Relaxed point defects in Cu10Hg3Zn2Sn5S20 (C2)

Each is one defect in a periodic cell, named by the atoms that it adds and removes. Nearby atoms may have rearranged, and its site needn't be the most stable one. Unless it was free, the lattice is the bulk crystal's, which may come from another functional.

One interstitial S atom (Cu30Hg9S61Sn15Zn6, charge -1, atomic moments summing to 0.8 μB), loosely relaxed in r2SCAN:
121
Lattice="6.1092 -8.2626 -0.001 6.1092 8.2626 -0.001 -0.2057 0 24.6166" pbc="T T T"
Hg 6.184 -0.005 0.016
Hg 6.135 -5.692 0.105
Hg 6.072 5.529 0.077
S 10.13 -1.253 0.235
S 4.178 1.396 0.536
S 4.15 -4.09 0.585
Cu 8.599 -2.854 1.189
Cu 2.44 0.021 1.198
Cu 8.575 2.734 1.224
S 6.633 -7.215 2.049
S 6.832 -1.455 2.023
S 6.898 4.064 2.003
S 8.384 -4.882 2.431
Sn 4.863 -2.782 2.516
Sn 4.701 2.922 2.458
Sn 10.843 -0.438 2.572
S 9.005 1.224 2.924
S 9.979 -2.753 2.98
S 2.902 -1.41 2.958
Cu 7.204 0.058 3.734
Cu 7.299 5.54 3.745
Cu 6.928 -5.73 3.866
S 5.541 1.554 4.369
S 5.506 -4.061 4.501
S 5.911 7.106 4.741
Hg 3.563 0.064 4.941
Hg 9.622 2.596 4.933
Hg 9.852 -2.436 5.477
S 7.678 4.201 5.616
S 7.596 -1.197 5.656
S 1.539 1.489 5.737
Cu 5.985 -2.702 6.306
Cu 6.022 2.768 6.264
Cu 6.056 -8.159 6.591
S 4.235 -1.38 7.001
S 10.345 1.365 7.087
S 4.321 4.068 7.131
Sn 2.291 -2.744 7.527
Sn 8.351 0.059 7.599
Sn 2.285 2.82 7.597
S 6.469 -4.035 8.129
S 6.445 1.476 8.137
S 6.512 6.905 8.259
Cu 4.726 0.049 8.728
Cu 4.759 -5.443 8.777
Cu 4.75 5.553 8.838
S 9.057 -1.415 9.434
S 2.963 1.348 9.437
S 9.074 4.102 9.417
Zn 7.169 -2.721 9.937
Zn 7.19 2.8 9.929
Zn 1.109 0.03 9.99
S 5.294 -1.393 10.447
S 5.321 -6.915 10.474
S 5.309 4.089 10.522
Cu 3.545 -2.726 11.128
Cu 9.665 0.027 11.14
Cu 3.536 2.77 11.157
S 7.902 -4.082 11.717
S 7.914 1.429 11.709
S 1.82 -1.331 11.768
Sn 6.002 -5.491 12.323
Sn 5.999 0.023 12.296
Sn 6.015 5.529 12.346
S 4.089 -4.084 12.908
S 10.203 -1.334 12.921
S 4.092 1.413 12.928
Cu 8.461 -2.732 13.502
Cu 2.357 0.029 13.543
Cu 8.457 2.785 13.497
S 6.687 -1.405 14.147
S 6.693 -6.912 14.181
S 6.7 4.1 14.196
Zn 4.811 -2.723 14.689
Zn 10.923 0.028 14.7
Zn 4.819 2.776 14.7
S 2.936 -1.424 15.237
S 9.043 1.341 15.204
S 2.938 4.084 15.206
Cu 7.256 0.052 15.843
Cu 7.273 -5.468 15.888
Cu 7.265 5.548 15.903
S 5.54 -4.056 16.475
S 5.538 1.45 16.493
S 5.534 6.96 16.496
Sn 9.739 2.793 17.047
Sn 9.735 -2.731 17.053
Sn 3.631 0.031 17.073
S 7.752 -1.411 17.532
S 1.651 1.34 17.589
S 7.767 4.098 17.605
Cu 6.024 -2.702 18.273
Cu -0.082 0.031 18.316
Cu 6.025 2.792 18.304
S 4.409 -1.248 18.987
S 10.507 1.508 18.962
S 4.39 4.244 18.966
Hg 8.45 0.075 19.507
Hg 2.4 -2.721 19.615
Hg 2.386 2.761 19.617
S 6.444 -4.036 20.082
S 6.424 1.481 20.149
S 6.444 6.965 20.14
Cu 4.789 -5.432 20.804
Cu 4.795 5.528 20.836
Cu 4.8 0.026 20.869
S 9.151 -1.396 21.448
S 3.073 -4.144 21.61
S 3.071 1.34 21.595
Sn 7.196 -2.741 22.01
Sn 1.093 -0.007 22.08
Sn 7.175 2.8 22.072
S 5.268 -6.864 22.508
S 5.246 -1.419 22.574
S 5.205 4.112 22.571
Cu 9.625 0.106 23.124
Cu 3.546 -2.74 23.386
Cu 3.515 2.76 23.367
S 7.874 -4.106 23.888
S 7.971 1.471 23.937
S 1.839 -1.32 23.988

One interstitial Hg atom (Cu30Hg10S60Sn15Zn6, charge +2), loosely relaxed in r2SCAN:
121
Lattice="6.1092 -8.2626 -0.001 6.1092 8.2626 -0.001 -0.2057 0 24.6166" pbc="T T T"
Hg 6.1 -5.459 0.003
Hg 6.106 -0.073 0.003
Hg 6.039 4.077 -0.001
S 4.028 -4.064 0.612
S 4.095 1.467 0.65
S 9.983 -1.185 0.771
Cu 2.347 0.06 1.237
Cu 8.423 -2.822 1.281
Cu 8.437 2.783 1.253
S 6.728 -6.905 2.051
S 6.766 -1.428 2.054
S 6.706 4.032 2.277
Sn 4.772 -2.762 2.555
Sn 10.817 0.133 2.74
Sn 4.685 2.632 2.748
S 2.803 -1.385 2.965
S 8.905 -4.158 3.063
S 8.831 1.434 3.081
Cu 7.187 -5.457 3.808
Cu 7.197 0.015 3.813
Cu 7.225 5.656 3.878
S 5.502 -4.065 4.469
S 5.495 6.975 4.528
S 5.493 1.322 4.593
Hg 9.567 -2.776 5.165
Hg 3.369 -0.094 5.161
Hg 9.557 2.808 5.181
S 1.441 1.48 5.642
S 7.57 -1.294 5.652
S 7.527 4.253 5.659
Cu 5.964 -2.786 6.334
Cu 12.067 -0.004 6.382
Cu 5.963 2.708 6.359
S 4.22 -1.491 7.062
S 10.322 1.308 7.054
S 4.232 4.033 7.064
Sn 2.222 -2.774 7.625
Sn 8.349 -0.023 7.598
Sn 2.239 2.726 7.599
S 6.445 -4.111 8.13
S 6.448 1.394 8.156
S 6.436 6.919 8.158
Cu 4.734 -5.513 8.778
Cu 4.73 -0.02 8.768
Cu 4.73 5.498 8.775
S 9.054 -1.477 9.415
S 2.944 1.269 9.416
S 9.05 4.026 9.425
Zn 7.171 -2.784 9.945
Zn 1.061 -0.026 9.976
Zn 7.17 2.724 9.97
S 5.296 -6.967 10.464
S 5.297 -1.47 10.459
S 5.296 4.044 10.462
Cu 3.55 -2.806 11.139
Cu 9.659 -0.048 11.128
Cu 3.549 2.702 11.129
S 7.919 -4.149 11.699
S 1.809 -1.399 11.716
S 7.918 1.354 11.713
Sn 6.004 -5.537 12.306
Sn 6.004 -0.043 12.305
Sn 6.004 5.47 12.305
S 4.089 -4.151 12.917
S 10.198 -1.402 12.899
S 4.09 1.352 12.903
Cu 8.463 -2.804 13.483
Cu 2.355 -0.046 13.494
Cu 8.465 2.703 13.494
S 6.711 -6.964 14.152
S 6.71 -1.466 14.156
S 6.71 4.045 14.153
Zn 10.948 -0.025 14.64
Zn 4.84 -2.784 14.673
Zn 4.839 2.723 14.651
S 2.953 -1.48 15.204
S 9.061 1.264 15.201
S 2.955 4.023 15.193
Cu 7.274 -5.516 15.846
Cu 7.281 5.493 15.846
Cu 7.277 -0.023 15.854
S 5.561 -4.107 16.489
S 5.559 1.401 16.466
S 5.573 6.924 16.456
Sn 9.781 -2.766 16.982
Sn 3.655 -0.018 17.016
Sn 9.764 2.729 17.012
S 7.783 -1.491 17.553
S 1.683 1.307 17.566
S 7.772 4.032 17.553
Cu -0.057 -0.002 18.242
Cu 6.04 -2.776 18.29
Cu 6.048 2.714 18.272
S 4.428 -1.286 18.965
S 10.558 1.48 18.97
S 4.473 4.264 18.952
Hg 2.447 2.824 19.436
Hg 2.443 -2.78 19.459
Hg 8.629 -0.087 19.458
S 6.51 1.326 20.034
S 6.49 -4.067 20.147
S 6.507 6.972 20.089
Cu 4.758 5.676 20.727
Cu 4.813 -5.47 20.811
Cu 4.806 0.018 20.808
S 3.167 1.443 21.532
S 3.092 -4.16 21.553
S 9.186 -1.367 21.654
Sn 1.178 0.142 21.863
Sn 7.308 2.638 21.881
Sn 7.223 -2.757 22.058
S 5.279 4.035 22.306
S 5.266 -6.905 22.565
S 5.232 -1.424 22.562
Cu 3.583 -2.817 23.337
Cu 9.64 0.077 23.392
Cu 3.579 2.777 23.384
S 2.019 -1.178 23.831
S 7.963 -4.064 24
S 7.892 1.484 23.982
Hg 5.9 6.954 24.608

One interstitial Hg atom (Cu30Hg10S60Sn15Zn6, charge +1, atomic moments summing to 0.7 μB), loosely relaxed in r2SCAN:
121
Lattice="6.1092 -8.2626 -0.001 6.1092 8.2626 -0.001 -0.2057 0 24.6166" pbc="T T T"
Hg 6.097 -5.455 0.002
Hg 6.088 -0.057 0.001
Hg 6.045 4.173 0.014
S 4.019 -4.069 0.613
S 4.09 1.478 0.666
S 9.876 -1.099 0.787
Cu 2.329 0.065 1.243
Cu 8.435 2.766 1.244
Cu 8.427 -2.809 1.275
S 6.716 -6.904 2.056
S 6.749 -1.432 2.056
S 6.76 3.946 2.376
Sn 4.754 -2.75 2.551
Sn 10.804 0.116 2.709
Sn 4.715 2.645 2.742
S 2.78 -1.381 2.974
S 8.906 -4.164 3.055
S 8.839 1.438 3.105
Cu 7.179 -5.46 3.8
Cu 7.186 0.019 3.8
Cu 7.205 5.646 3.864
S 5.507 -4.052 4.471
S 5.493 6.981 4.528
S 5.478 1.32 4.599
Hg 9.568 -2.77 5.129
Hg 3.376 -0.098 5.14
Hg 9.558 2.829 5.157
S 1.44 1.484 5.645
S 7.567 -1.286 5.653
S 7.529 4.268 5.685
Cu 5.957 -2.771 6.33
Cu 12.061 0.008 6.376
Cu 5.961 2.722 6.352
S 4.213 -1.483 7.074
S 10.315 1.319 7.053
S 4.225 4.043 7.06
Sn 2.221 -2.772 7.635
Sn 8.348 -0.015 7.586
Sn 2.239 2.731 7.589
S 6.443 -4.105 8.129
S 6.448 1.403 8.156
S 6.433 6.93 8.161
Cu 4.732 -5.507 8.774
Cu 4.728 -0.008 8.768
Cu 4.727 5.505 8.768
S 9.049 -1.469 9.412
S 2.938 1.277 9.418
S 9.049 4.028 9.44
Zn 7.17 -2.781 9.936
Zn 1.059 -0.024 9.972
Zn 7.17 2.725 9.967
S 5.295 -6.961 10.465
S 5.296 -1.464 10.459
S 5.295 4.05 10.462
Cu 3.552 -2.799 11.144
Cu 9.659 -0.044 11.127
Cu 3.55 2.707 11.129
S 7.916 -4.145 11.695
S 1.808 -1.395 11.718
S 7.917 1.356 11.715
Sn 6.004 -5.536 12.306
Sn 6.004 -0.042 12.306
Sn 6.003 5.472 12.307
S 4.092 -4.149 12.922
S 10.198 -1.398 12.899
S 4.091 1.353 12.903
Cu 8.463 -2.8 13.482
Cu 2.357 -0.044 13.499
Cu 8.467 2.706 13.498
S 6.711 -6.962 14.15
S 6.711 -1.464 14.154
S 6.712 4.048 14.152
Zn 10.95 -0.026 14.648
Zn 4.841 -2.782 14.68
Zn 4.841 2.723 14.655
S 2.956 -1.481 15.206
S 9.065 1.264 15.202
S 2.955 4.018 15.179
Cu 7.278 -5.519 15.85
Cu 7.281 -0.026 15.859
Cu 7.285 5.488 15.855
S 5.561 -4.11 16.485
S 5.56 1.398 16.463
S 5.575 6.922 16.454
Sn 9.785 -2.775 16.977
Sn 3.658 -0.022 17.027
Sn 9.765 2.725 17.023
S 7.79 -1.5 17.547
S 1.688 1.303 17.564
S 7.779 4.029 17.559
Cu -0.051 -0.008 18.249
Cu 6.048 -2.786 18.296
Cu 6.051 2.707 18.279
S 4.478 4.262 18.929
S 4.432 -1.297 18.962
S 10.564 1.472 18.963
Hg 2.429 -2.774 19.493
Hg 8.631 -0.102 19.477
Hg 2.447 2.832 19.451
S 6.523 1.303 20.026
S 6.487 -4.073 20.15
S 6.502 6.968 20.099
Cu 4.782 5.629 20.748
Cu 4.815 -5.488 20.815
Cu 4.812 0.001 20.817
S 3.165 1.441 21.505
S 3.093 -4.175 21.556
S 9.219 -1.381 21.643
Sn 1.196 0.122 21.895
Sn 7.284 2.635 21.884
Sn 7.243 -2.756 22.057
S 5.245 3.935 22.232
S 5.278 -6.913 22.564
S 5.249 -1.443 22.56
Cu 3.568 -2.821 23.336
Cu 9.643 0.078 23.374
Cu 3.562 2.759 23.381
S 2.14 -1.088 23.822
S 7.971 -4.069 24.003
S 7.889 1.48 23.969
Hg 5.895 6.877 24.575

One interstitial Zn atom (Cu30Hg9S60Sn15Zn7, charge +2), relaxed in r2SCAN:
121
Lattice="6.1092 -8.2626 -0.001 6.1092 8.2626 -0.001 -0.2057 0 24.6166" pbc="T T T"
Hg 6.108 -5.487 0.004
Zn 6.108 2.866 -0.003
S 4.061 -4.03 0.585
S 10.053 -1.222 0.655
S 4.207 1.509 0.678
Cu 2.376 0.047 1.246
Cu 8.479 2.826 1.237
Cu 8.447 -2.739 1.283
S 6.796 -6.883 2.03
S 6.644 4.14 1.96
S 6.773 -1.409 2.135
Sn 4.771 -2.783 2.578
Sn 10.893 0.093 2.578
Sn 4.704 2.791 2.767
S 2.847 -1.353 2.983
S 8.903 1.422 2.992
S 8.872 -4.097 3.066
Cu 7.195 -5.455 3.803
Cu 7.248 0.089 3.829
Cu 7.275 5.675 3.852
S 5.52 6.982 4.441
S 5.517 -4.069 4.49
S 5.55 1.428 4.555
Hg 3.452 -0.031 5.147
Hg 9.567 2.765 5.132
Hg 9.592 -2.703 5.164
S 1.475 1.487 5.629
S 7.567 4.263 5.61
S 7.575 -1.247 5.653
Cu 5.983 -2.763 6.33
Cu 12.086 -0.008 6.317
Cu 5.99 2.762 6.371
S 10.35 1.306 7.029
S 4.241 4.068 7.046
S 4.245 -1.459 7.052
Sn 2.247 -2.762 7.585
Sn 8.364 0.006 7.606
Sn 2.255 2.745 7.584
S 6.457 -4.098 8.121
S 6.456 1.419 8.15
S 6.449 6.922 8.111
Cu 4.743 -5.507 8.759
Cu 4.741 0.005 8.769
Cu 4.744 5.517 8.771
S 9.057 -1.464 9.416
S 2.948 1.291 9.408
S 9.054 4.04 9.401
Zn 7.172 -2.781 9.948
Zn 1.062 -0.024 9.936
Zn 7.174 2.735 9.974
S 5.303 -6.958 10.453
S 5.302 -1.452 10.456
S 5.303 4.065 10.461
Cu 3.55 -2.794 11.123
Cu 9.664 -0.036 11.133
Cu 3.55 2.723 11.124
S 7.919 -4.136 11.71
S 1.811 -1.378 11.698
S 7.923 1.369 11.719
Sn 6.002 -5.53 12.305
Sn 6.003 -0.023 12.305
Sn 6.003 5.497 12.307
S 4.086 -4.137 12.907
S 10.196 -1.38 12.919
S 4.084 1.367 12.897
Cu 8.463 -2.791 13.502
Cu 2.349 -0.032 13.49
Cu 8.462 2.725 13.5
S 6.703 -6.954 14.162
S 6.702 -1.448 14.158
S 6.702 4.067 14.155
Zn 4.833 2.734 14.646
Zn 4.837 -2.778 14.67
Zn 10.946 -0.021 14.683
S 2.945 -1.47 15.2
S 9.053 1.284 15.21
S 2.948 4.033 15.216
Cu 7.262 -5.512 15.863
Cu 7.263 -0.001 15.854
Cu 7.264 5.51 15.853
S 5.545 -4.097 16.495
S 5.548 1.423 16.472
S 5.554 6.923 16.505
Sn 9.754 -2.763 17.027
Sn 3.637 0.007 17.003
Sn 9.745 2.747 17.027
S 7.754 -1.467 17.561
S 1.653 1.303 17.587
S 7.757 4.061 17.572
Cu 6.019 -2.764 18.295
Cu -0.079 -0.004 18.303
Cu 6.012 2.762 18.265
S 4.42 -1.248 18.96
S 10.521 1.485 18.983
S 4.43 4.267 19.01
Hg 2.407 -2.704 19.456
Hg 8.554 -0.041 19.469
Hg 2.44 2.762 19.49
S 6.476 -4.081 20.125
S 6.449 1.411 20.064
S 6.476 6.981 20.175
Cu 4.801 -5.469 20.818
Cu 4.748 0.081 20.787
Cu 4.723 5.675 20.773
S 3.124 -4.097 21.55
S 9.145 -1.35 21.633
S 3.096 1.424 21.628
Sn 7.289 2.787 21.837
Sn 7.221 -2.785 22.031
Sn 1.104 0.095 22.036
S 5.218 -1.417 22.476
S 5.202 -6.887 22.591
S 5.354 4.143 22.641
Cu 3.543 -2.733 23.338
Cu 9.64 0.035 23.382
Cu 3.55 2.839 23.387
S 7.782 1.513 23.929
S 7.937 -4.024 24.026
S 1.935 -1.215 23.968
Hg 5.901 -0.414 24.61
Hg 5.889 6.054 24.61

One interstitial Zn atom (Cu30Hg9S60Sn15Zn7, charge +1, atomic moments summing to 0.7 μB), relaxed in r2SCAN:
121
Lattice="6.1092 -8.2626 -0.001 6.1092 8.2626 -0.001 -0.2057 0 24.6166" pbc="T T T"
S 4.034 -4.024 0.611
S 10.042 -1.196 0.671
S 4.211 1.514 0.685
Cu 8.452 -2.731 1.282
Cu 2.358 0.059 1.26
Cu 8.43 2.839 1.255
S 6.782 -6.873 2.035
S 6.628 4.153 1.971
S 6.766 -1.418 2.149
Sn 4.766 -2.77 2.581
Sn 10.887 0.097 2.58
Sn 4.713 2.796 2.748
S 2.831 -1.351 2.991
S 8.906 1.432 3.028
S 8.871 -4.1 3.065
Cu 7.183 -5.447 3.802
Cu 7.236 0.095 3.824
Cu 7.251 5.652 3.823
S 5.52 6.986 4.448
S 5.512 -4.058 4.5
S 5.541 1.439 4.554
Hg 9.591 -2.697 5.136
Hg 3.456 -0.021 5.122
Hg 9.568 2.767 5.129
S 1.47 1.493 5.632
S 7.564 4.273 5.618
S 7.573 -1.241 5.659
Cu 5.977 -2.748 6.333
Cu 12.078 0.004 6.314
Cu 5.983 2.777 6.365
S 10.344 1.312 7.046
S 4.23 4.079 7.046
S 4.234 -1.447 7.052
Sn 2.242 -2.752 7.583
Sn 8.36 0.01 7.606
Sn 2.249 2.755 7.578
S 6.45 -4.092 8.124
S 6.452 1.428 8.15
S 6.444 6.932 8.116
Cu 4.735 -5.495 8.765
Cu 4.735 0.014 8.765
Cu 4.736 5.529 8.766
S 9.051 -1.456 9.423
S 2.941 1.3 9.404
S 9.046 4.05 9.406
Zn 7.172 -2.78 9.946
Zn 1.061 -0.019 9.937
Zn 7.171 2.737 9.973
S 5.304 -6.95 10.459
S 5.304 -1.448 10.452
S 5.302 4.074 10.458
Cu 3.551 -2.785 11.126
Cu 9.663 -0.025 11.138
Cu 3.546 2.736 11.114
S 7.916 -4.132 11.712
S 1.808 -1.374 11.699
S 7.918 1.374 11.722
Sn 6.003 -5.529 12.316
Sn 6.001 -0.025 12.307
Sn 6.004 5.498 12.309
S 4.09 -4.131 12.911
S 10.2 -1.377 12.919
S 4.082 1.37 12.881
Cu 8.469 -2.789 13.505
Cu 2.353 -0.027 13.493
Cu 8.468 2.729 13.507
S 6.707 -6.953 14.167
S 6.704 -1.452 14.152
S 6.704 4.069 14.152
Zn 4.833 2.734 14.635
Zn 4.839 -2.778 14.688
Zn 10.948 -0.021 14.693
S 2.951 -1.469 15.196
S 9.062 1.283 15.21
S 2.957 4.03 15.21
Cu 7.278 -5.517 15.878
Cu 7.279 -0.014 15.857
Cu 7.275 5.508 15.859
S 5.543 1.404 16.424
S 5.551 -4.108 16.494
S 5.563 6.919 16.499
Sn 9.766 -2.77 17.032
Sn 3.652 -0.013 17.018
Sn 9.751 2.738 17.043
S 7.773 -1.484 17.55
S 1.676 1.297 17.592
S 7.767 4.054 17.561
Cu 6.018 2.742 18.22
Cu 6.04 -2.778 18.301
Cu -0.057 -0.016 18.305
S 4.404 -1.297 18.945
S 10.54 1.465 18.98
S 4.463 4.255 18.994
Hg 2.41 -2.765 19.518
Hg 8.524 -0.02 19.486
Hg 2.472 2.757 19.514
S 6.393 1.299 19.92
S 6.514 -4.093 20.126
S 6.483 6.971 20.178
Cu 4.824 -5.492 20.812
Cu 4.746 0.029 20.796
Cu 4.737 5.648 20.778
S 3.241 -4.048 21.555
S 9.155 -1.36 21.624
S 3.114 1.406 21.635
Sn 7.31 2.765 21.754
Sn 7.219 -2.774 22.035
Sn 1.112 0.085 22.042
S 5.229 -1.418 22.513
S 5.204 -6.904 22.591
S 5.285 4.188 22.692
Cu 3.517 -2.722 23.369
Cu 9.616 0.038 23.369
Cu 3.522 2.839 23.391
S 7.91 -4.026 24.036
S 1.928 -1.196 23.992
S 7.813 1.492 24.024
Hg 5.836 6.028 24.505
Hg 5.87 -5.477 24.609
Hg 5.986 -0.349 24.607
Zn 5.921 2.866 24.561

One interstitial Sn atom (Cu30Hg9S60Sn16Zn6, charge +2), loosely relaxed in r2SCAN:
121
Lattice="6.1092 -8.2626 -0.001 6.1092 8.2626 -0.001 -0.2057 0 24.6166" pbc="T T T"
Hg 6.107 -5.74 0.021
Sn 4.527 4.767 0.237
Hg 7.382 5.069 0.279
S 4.218 -4.034 0.578
S 10.005 -1.051 0.551
S 4.088 1.478 0.598
Cu 8.612 2.778 1.201
Cu 2.441 0.071 1.298
Cu 8.394 -2.584 1.422
S 6.807 -6.931 2.096
S 6.699 -1.281 2.097
S 6.997 3.914 2.479
Sn 4.818 -2.743 2.584
Sn 10.941 -0.027 2.603
Sn 4.809 2.698 2.64
S 8.92 -4.136 3.038
S 2.844 -1.392 3.013
S 9.012 1.374 3.014
Cu 7.212 -5.438 3.812
Cu 7.281 0.132 3.848
Cu 7.302 5.62 3.966
S 5.555 -4.04 4.49
S 5.558 6.95 4.526
S 5.528 1.419 4.559
Hg 9.614 2.762 5.12
Hg 9.599 -2.745 5.154
Hg 3.466 -0.033 5.161
S 7.607 -1.247 5.64
S 1.49 1.492 5.64
S 7.624 4.229 5.743
Cu 6.005 -2.741 6.338
Cu 12.115 0.011 6.367
Cu 5.99 2.743 6.378
S 4.257 -1.458 7.069
S 10.365 1.314 7.051
S 4.248 4.061 7.056
Sn 8.381 0.003 7.602
Sn 2.262 2.747 7.601
Sn 2.278 -2.754 7.669
S 6.46 -4.095 8.119
S 6.462 6.926 8.15
S 6.463 1.404 8.155
Cu 4.75 -5.495 8.773
Cu 4.745 0.005 8.782
Cu 4.745 5.517 8.773
S 9.058 -1.466 9.414
S 2.948 1.285 9.417
S 9.07 4.031 9.46
Zn 7.172 -2.779 9.944
Zn 1.06 -0.015 9.974
Zn 7.172 2.73 9.975
S 5.298 -6.954 10.462
S 5.3 -1.458 10.462
S 5.299 4.057 10.458
Cu 9.654 -0.028 11.125
Cu 3.545 2.723 11.127
Cu 3.552 -2.781 11.158
S 7.911 -4.138 11.7
S 1.803 -1.383 11.719
S 7.913 1.365 11.72
Sn 5.992 -5.521 12.308
Sn 5.991 -0.021 12.305
Sn 5.991 5.491 12.304
S 4.078 -4.138 12.927
S 10.183 -1.383 12.899
S 4.074 1.368 12.9
Cu 8.446 -2.782 13.48
Cu 2.34 -0.028 13.498
Cu 8.448 2.723 13.497
S 6.687 -1.452 14.15
S 6.688 -6.955 14.15
S 6.687 4.06 14.15
Zn 10.923 -0.009 14.648
Zn 4.816 -2.763 14.676
Zn 4.817 2.737 14.651
S 2.917 -1.473 15.204
S 9.027 1.278 15.2
S 2.916 4.028 15.179
Cu 7.237 -5.507 15.848
Cu 7.235 -0.003 15.844
Cu 7.235 5.507 15.849
S 5.525 -4.093 16.487
S 5.519 1.412 16.47
S 5.518 6.925 16.465
Sn 9.713 -2.76 16.98
Sn 3.607 -0.001 17.01
Sn 9.717 2.757 17.002
S 7.728 -1.461 17.549
S 1.624 1.307 17.56
S 7.726 4.052 17.559
Cu -0.127 0.015 18.244
Cu 5.989 -2.749 18.276
Cu 5.991 2.747 18.265
S 4.373 4.238 18.925
S 4.381 -1.26 18.965
S 10.493 1.501 18.961
Hg 8.495 0.014 19.437
Hg 2.395 -2.753 19.467
Hg 2.376 2.774 19.477
S 6.43 -4.056 20.118
S 6.42 1.42 20.092
S 6.422 6.953 20.07
Cu 4.724 5.599 20.719
Cu 4.733 -5.419 20.779
Cu 4.74 0.055 20.806
S 3.023 -4.124 21.579
S 9.149 -1.36 21.559
S 2.999 1.344 21.556
Sn 7.172 -2.701 21.977
Sn 1.01 -0.004 21.967
Sn 7.169 2.749 21.962
S 5.173 4.112 22.377
S 5.193 -6.866 22.51
S 5.21 -1.384 22.534
Cu 9.537 0.147 23.213
Cu 3.522 -2.738 23.324
Cu 3.455 2.737 23.284
S 7.824 -3.995 23.99
S 1.94 -1.132 23.979
S 7.869 1.527 23.969
Hg 5.904 -0.035 24.563

One interstitial Sn atom (Cu30Hg9S60Sn16Zn6, charge +1, atomic moments summing to 0.8 μB), loosely relaxed in r2SCAN:
121
Lattice="6.1092 -8.2626 -0.001 6.1092 8.2626 -0.001 -0.2057 0 24.6166" pbc="T T T"
Hg 6.143 -5.729 0
Hg 6.095 -0.028 0.003
Sn 4.812 4.71 0.151
S 10.089 -1.126 0.532
S 4.22 -4.052 0.59
S 4.102 1.475 0.658
Cu 8.551 2.788 1.221
Cu 8.476 -2.689 1.315
Cu 2.414 0.087 1.355
S 6.792 -6.905 2.114
S 6.773 -1.365 2.072
Sn 4.829 -2.74 2.577
Sn 10.947 -0.043 2.574
S 7.002 3.878 2.583
Sn 4.865 2.724 2.673
S 8.955 -4.153 3.041
S 2.842 -1.405 3.02
S 8.998 1.335 2.996
Cu 7.231 -5.425 3.83
Cu 7.262 0.08 3.817
Cu 7.258 5.65 3.958
S 5.542 -4.048 4.49
S 5.542 6.974 4.54
S 5.515 1.361 4.573
Hg 9.597 -2.762 5.119
Hg 9.58 2.759 5.069
Hg 3.459 -0.045 5.151
S 7.604 -1.265 5.646
S 1.484 1.49 5.653
S 7.62 4.248 5.76
Cu 5.99 -2.746 6.332
Cu 12.101 0.028 6.384
Cu 5.999 2.738 6.357
S 10.342 1.33 7.042
S 4.246 -1.464 7.084
S 4.251 4.057 7.052
Sn 8.373 0.003 7.589
Sn 2.264 2.75 7.595
Sn 2.273 -2.759 7.682
S 6.455 -4.1 8.118
S 6.461 1.407 8.158
S 6.457 6.93 8.16
Cu 4.737 -5.494 8.765
Cu 4.739 0.01 8.78
Cu 4.737 5.517 8.764
S 9.054 -1.46 9.412
S 2.944 1.291 9.423
S 9.067 4.033 9.484
Zn 7.17 -2.775 9.925
Zn 1.058 -0.011 9.972
Zn 7.172 2.728 9.973
S 5.295 -6.947 10.461
S 5.301 -1.452 10.465
S 5.299 4.063 10.46
Cu 9.651 -0.021 11.12
Cu 3.544 2.733 11.126
Cu 3.553 -2.766 11.169
S 7.907 -4.127 11.692
S 1.8 -1.375 11.727
S 7.912 1.37 11.728
Sn 5.992 -5.513 12.302
Sn 5.99 -0.019 12.309
Sn 5.99 5.494 12.307
S 4.081 -4.13 12.935
S 10.184 -1.373 12.898
S 4.076 1.376 12.903
Cu 8.438 -2.763 13.466
Cu 2.344 -0.017 13.504
Cu 8.446 2.738 13.501
S 6.685 -6.946 14.146
S 6.683 -1.443 14.157
S 6.683 4.069 14.159
Zn 10.915 0.009 14.65
Zn 4.817 -2.761 14.693
Zn 4.81 2.746 14.662
S 2.921 -1.465 15.209
S 9.022 1.292 15.206
S 2.906 4.039 15.16
Cu 7.235 -5.5 15.847
Cu 7.23 0.01 15.852
Cu 7.236 5.517 15.86
S 5.526 -4.089 16.497
S 5.512 1.422 16.477
S 5.516 6.943 16.46
Sn 9.701 -2.737 16.953
Sn 3.602 0.006 17.026
Sn 9.715 2.762 17.019
S 7.724 -1.448 17.553
S 1.618 1.314 17.557
S 7.73 4.064 17.569
Cu 5.988 -2.74 18.289
Cu -0.125 0.016 18.264
Cu 5.986 2.761 18.275
S 4.355 4.259 18.88
S 4.376 -1.257 18.972
S 10.49 1.499 18.965
Hg 2.381 -2.746 19.509
Hg 8.461 0.044 19.464
Hg 2.365 2.797 19.486
S 6.41 -4.05 20.131
S 6.417 1.441 20.104
S 6.413 6.949 20.09
Cu 4.665 5.642 20.675
Cu 4.733 -5.436 20.806
Cu 4.737 0.066 20.814
S 2.98 1.364 21.521
S 3.016 -4.133 21.593
S 9.117 -1.347 21.561
Sn 7.166 -2.72 22.01
Sn 1.033 -0.008 21.996
Sn 7.112 2.784 22.007
S 4.999 4.018 22.233
S 5.189 -6.895 22.519
S 5.233 -1.362 22.542
Cu 3.561 -2.722 23.324
Cu 9.537 0.122 23.253
Cu 3.387 2.692 23.34
S 7.83 -4.017 24.002
S 2.064 -0.99 23.971
S 7.867 1.505 23.975
Hg 7.312 4.962 24.612
